Relaxed structures from a DFT study of the gas-phase protolysis ZrCl4 + N2H4 → Zr(NH2NH)Cl3 + HCl

They can include metastable forms and fragments. Learned potentials proposed many of the starting structures.

A free molecule (3 Cl, 3 H, 2 N and 1 Zr atoms, singlet), relaxed in ωB97X-D3(BJ):
9
pbc="F F F"
Zr 0.244 0.333 1.017
Cl -0.164 2.638 0.745
Cl 2.516 -0.292 1.062
Cl -0.787 -0.395 2.998
N -0.773 -0.742 -0.318
H -1.44 -1.395 -0.699
N 0.073 -0.065 -1.231
H 0.733 -0.66 -1.721
H -0.402 0.578 -1.854

The reactants' complex (4 Cl, 4 H, 2 N and 1 Zr atoms, singlet), relaxed in ωB97X-D3(BJ):
11
pbc="F F F"
Zr 0.849 -0.893 0.158
Cl -0.146 -0.656 2.352
Cl 0.414 -3.174 -0.125
Cl 3.067 -0.472 0.773
Cl 1.062 -0.311 -2.182
N -0.182 1.211 0.044
H -0.447 1.71 0.886
H -0.016 1.837 -0.735
N -1.171 0.209 -0.297
H -1.498 0.332 -1.248
H -1.931 0.207 0.373
